Relaxed structures from a DFT study of the aqueous cleavage of the Si-H bond of SiH2(SiH3)-H (a cluster model of silicon) by OH⁻; 3 further explicit waters

They can include metastable forms and fragments. Learned potentials proposed many of the starting structures.

The reactants' complex (13 H, 4 O and 2 Si atoms, charge -1, singlet), relaxed in B3LYP-D4 in a continuum of water:
19
pbc="F F F"
Si 0.967 1.73 0.737
Si 0.878 0.124 2.446
H 2.102 -0.718 2.434
O -1.151 -1.207 -1.409
O -2.582 0.122 0.308
O -0.429 0.558 -3.195
O 1.145 -2.132 -0.579
H 2.154 2.604 0.941
H 1.085 1.089 -0.597
H -0.249 2.584 0.754
H 0.794 0.807 3.765
H -0.311 -0.755 2.3
H -1.66 -1.917 -1.824
H -2.305 -0.193 1.181
H -2.029 -0.423 -0.352
H -0.715 -0.137 -2.508
H 0.283 1.049 -2.759
H 1.77 -1.411 -0.738
H 0.25 -1.775 -0.906

The products' complex (13 H, 4 O and 2 Si atoms, charge -1, singlet), relaxed in B3LYP-D4 in a continuum of water:
19
pbc="F F F"
Si 0.696 -2.101 1.42
Si -0.384 -0.001 1.414
H 3.096 0.769 -0.486
O -0.734 0.518 -0.075
O 0.207 -0.894 -2.106
O 0.159 2.875 -0.884
O -3.25 0.822 -0.831
H 0.969 -2.562 2.813
H 2.003 -2.071 0.705
H -0.134 -3.155 0.768
H -1.604 -0.149 2.273
H 0.507 0.944 2.162
H 2.354 0.77 -0.657
H -0.139 -0.354 -1.335
H 1.168 -0.788 -2.063
H -0.165 1.981 -0.564
H 1.12 2.775 -0.948
H -2.301 0.682 -0.537
H -3.567 -0.061 -1.071

An intermediate (13 H, 4 O and 2 Si atoms, charge -1, singlet), relaxed in B3LYP-D4 in a continuum of water:
19
pbc="F F F"
Si 0.266 1.207 -2.585
Si 1.405 0.701 -0.587
H 0.907 1.23 0.723
O 0.666 -1.743 2.294
O -2.238 -0.185 0.18
O 0.327 -0.832 -0.191
O -1.925 -0.825 2.905
H -0.449 2.513 -2.442
H -0.752 0.237 -3.092
H 1.241 1.407 -3.699
H 2.616 -0.181 -0.651
H 2.272 2 -0.849
H 0.59 -1.415 1.349
H -1.282 -0.42 -0.008
H -2.3 0.767 0.012
H -1.004 -1.156 2.816
H 0.426 -1.54 -0.847
H -2.144 -0.548 1.987
H 1.38 -1.218 2.684

An intermediate (13 H, 4 O and 2 Si atoms, charge -1, singlet), relaxed in B3LYP-D4 in a continuum of water:
19
pbc="F F F"
Si -1.996 0.363 0.805
Si -0.827 1.498 -0.897
H 2.094 -0.148 -0.292
O -0.496 -2.196 -1.776
O 0.294 0.534 -1.637
O 1.95 1.251 1.801
O 1.101 -2.293 0.556
H -2.882 -0.691 0.241
H -2.849 1.318 1.567
H -1.062 -0.287 1.763
H -1.787 1.946 -1.941
H -0.19 2.714 -0.315
H -0.302 -1.245 -1.911
H 1.113 0.236 -1.039
H -0.005 -2.386 -0.947
H 1.756 2.148 1.489
H 2.013 0.707 0.963
H 0.556 -2.04 1.318
H 1.519 -1.43 0.254
